Relaxed crystal structures

ZnCo2HfO6 (C2/m), relaxed in r2SCAN+U:
{"group": "C2/m", "cell": {"a": 5.487, "b": 3.169, "c": 13.997, "beta": 91.53}, "sites": [["Zn", "2a", 0, 0, 0], ["Co", "4i", 0.362, 0, 0.7971], ["Hf", "2c", 0, 0, 0.5], ["O", "4i", 0.3193, 0, 0.2428], ["O", "4i", 0.3247, 0, 0.9242], ["O", "4i", 0.3381, 0, 0.5706]]}

ZnCo2HfO6 (R3), relaxed in r2SCAN+U:
{"group": "R3", "cell": {"a": 4.995, "c": 13.921}, "sites": [["Zn", "3a", 0, 0, 0.367], ["Hf", "3a", 0, 0, 0.6222], ["Co", "3a", 0, 0, 0.1427], ["Co", "3a", 0, 0, 0.8213], ["O", "9b", 0.317, 0.0141, 0.2231], ["O", "9b", 0.6841, 0.9698, 0.7367]]}

ZnCo2HfO6 (Pna21), relaxed in r2SCAN+U:
{"group": "Pna2_1", "cell": {"a": 4.971, "b": 8.567, "c": 9.621}, "sites": [["Co", "4a", 0.1924, 0.1591, 0.562], ["Hf", "4a", 0.6523, 0.0549, 0.7894], ["Zn", "4a", 0.1488, 0.1517, 0.0232], ["Co", "4a", 0.8531, 0.1627, 0.318], ["O", "4a", 1.0217, 0.3141, 0.4365], ["O", "4a", 0.5363, 0.4812, 0.4335], ["O", "4a", 0.6886, 1.0049, 0.1941], ["O", "4a", 0.1803, 0.1662, 0.2216], ["O", "4a", 0.882, 0.1915, 0.6684], ["O", "4a", 0.4957, 0.1656, 0.9431]]}

ZnCo2HfO6 (Pna21), no spin, relaxed in r2SCAN+U:
{"group": "Pna2_1", "cell": {"a": 4.999, "b": 8.443, "c": 9.643}, "sites": [["Hf", "4a", 0.1991, 0.1155, 0.58], ["Co", "4a", 0.7255, 0.0054, 0.8028], ["Zn", "4a", 0.2438, 0.1613, -0.0099], ["Co", "4a", 0.7772, 0.1675, 0.3014], ["O", "4a", 0.9395, 0.3291, 0.4068], ["O", "4a", 0.4605, 0.4813, 0.4132], ["O", "4a", 0.603, 1.0039, 0.2136], ["O", "4a", 0.1064, 0.1615, 0.1949], ["O", "4a", 0.843, 0.1707, 0.6657], ["O", "4a", 0.6147, 0.1279, 0.9537]]}

ZnCo2HfO6 (C2/m), relaxed in r2SCAN+U:
{"group": "C2/m", "cell": {"a": 10.089, "b": 5.841, "c": 14.192, "beta": 89.02}, "sites": [["Co", "2b", 0, 0.5, 0], ["Co", "4e", 0.25, 0.25, 0], ["Co", "2c", 0, 0, 0.5], ["Co", "8j", 0.9232, 0.2483, 0.3344], ["Hf", "4i", 0.1809, 0, 0.3216], ["Hf", "4i", 0.6652, 0, 0.1799], ["Zn", "4i", -0.0056, 0, 0.1151], ["Zn", "4i", 0.3358, 0, 0.5466], ["O", "4i", 0.3322, 0, 0.0642], ["O", "4i", 0.8165, 0, 0.0749], ["O", "8j", 0.0901, 0.2727, 0.079], ["O", "4i", 0.9977, 0, 0.2595], ["O", "4i", 0.5024, 0, 0.2676], ["O", "8j", 0.2668, 0.2621, 0.2573], ["O", "4i", 0.3458, 0, 0.4075], ["O", "4i", 0.8551, 0, 0.4129], ["O", "8j", 0.0725, 0.2237, 0.4157]]}

ZnCo2HfO6 (C2), relaxed in r2SCAN+U:
{"group": "I2", "cell": {"a": 5.775, "b": 5.75, "c": 51.27, "beta": 89.88}, "sites": [["Co", "2a", 0, 0, 0], ["Co", "2b", 0.5, 0, 0], ["Co", "4c", 0.2492, 0.2503, 0.0389], ["Co", "4c", 0.2492, 0.7502, 0.0389], ["Co", "4c", -0.0011, 0.5005, 0.0779], ["Co", "4c", 0.499, 0.5008, 0.0776], ["Co", "4c", 0.7438, 0.2516, 0.1165], ["Co", "4c", 0.7457, 0.745, 0.1173], ["Co", "4c", 0.5026, 0.0053, 0.1566], ["Hf", "4c", 0.0003, 0.0133, 0.1579], ["Hf", "4c", 0.2654, 0.2659, 0.2019], ["Hf", "4c", 0.7498, 0.7165, 0.1998], ["Hf", "4c", -0.0047, 0.0001, 0.2479], ["Zn", "4c", 0.7499, 0.4998, 0.0195], ["Zn", "4c", 0.7494, 0.0005, 0.0584], ["Zn", "4c", 0.2534, -0.0008, 0.097], ["Zn", "4c", 0.2551, 0.5101, 0.1364], ["O", "4c", 0.2498, 0.2196, 0.0018], ["O", "4c", 0.2498, 0.7805, 0.0018], ["O", "4c", 0.0295, -0.0001, 0.0371], ["O", "4c", 0.4692, -0.0001, 0.0371], ["O", "4c", 0.0294, 0.5007, 0.0407], ["O", "4c", 0.4688, 0.5007, 0.0405], ["O", "4c", 0.2492, 0.2811, 0.0759], ["O", "4c", 0.249, 0.7197, 0.0759], ["O", "4c", 0.7486, 0.2821, 0.0792], ["O", "4c", 0.7487, 0.7217, 0.0804], ["O", "4c", 0.5279, 0.4994, 0.1144], ["O", "4c", 0.9685, 0.4984, 0.115], ["O", "4c", 0.5279, -0.0015, 0.1188], ["O", "4c", 0.9667, 0.0011, 0.1177], ["O", "4c", 0.7325, 0.2398, 0.1531], ["O", "4c", 0.7367, 0.7675, 0.1575], ["O", "4c", 0.2674, 0.244, 0.1602], ["O", "4c", 0.2584, 0.7848, 0.1559], ["O", "4c", 0.0014, -0.0039, 0.2035], ["O", "4c", 0.5037, 0.4981, 0.212], ["O", "4c", 0.5093, 0.0017, 0.1936], ["O", "4c", 0.0037, 0.4906, 0.1975], ["O", "4c", 0.2564, 0.2388, 0.2422], ["O", "4c", 0.7479, 0.7538, 0.241]]}

ZnCo2HfO6 (P21), relaxed in r2SCAN+U:
{"group": "P2_1", "cell": {"a": 5.7, "b": 5.974, "c": 11.965, "beta": 96.11}, "sites": [["Zn", "2a", 0.0177, 0, 0.0912], ["Zn", "2a", 0.4483, 0.518, 0.7572], ["Co", "2a", 0.08, 0.2547, 0.3334], ["Co", "2a", 0.2131, 0.0035, 0.8355], ["Co", "2a", 0.2898, 0.5048, 0.1647], ["Co", "2a", 0.4994, 0.2592, 0.9983], ["Hf", "2a", 0.0679, 0.7591, 0.3625], ["Hf", "2a", 0.4001, 0.0306, 0.5485], ["O", "2a", 0.0429, 0.7175, 0.177], ["O", "2a", 0.0438, 0.2891, 0.174], ["O", "2a", 0.137, 0.5201, 0.6823], ["O", "2a", 0.1336, 0.2421, 0.4989], ["O", "2a", 0.1692, 0.9887, 0.6751], ["O", "2a", 0.2787, 0.0088, 0.9953], ["O", "2a", 0.2826, 0.5093, 0.0046], ["O", "2a", 0.3122, 0.0238, 0.3478], ["O", "2a", 0.3149, 0.4936, 0.3247], ["O", "2a", 0.338, 0.7246, 0.5002], ["O", "2a", 0.4633, 0.2228, 0.8391], ["O", "2a", 0.4654, 0.7922, 0.8453]]}
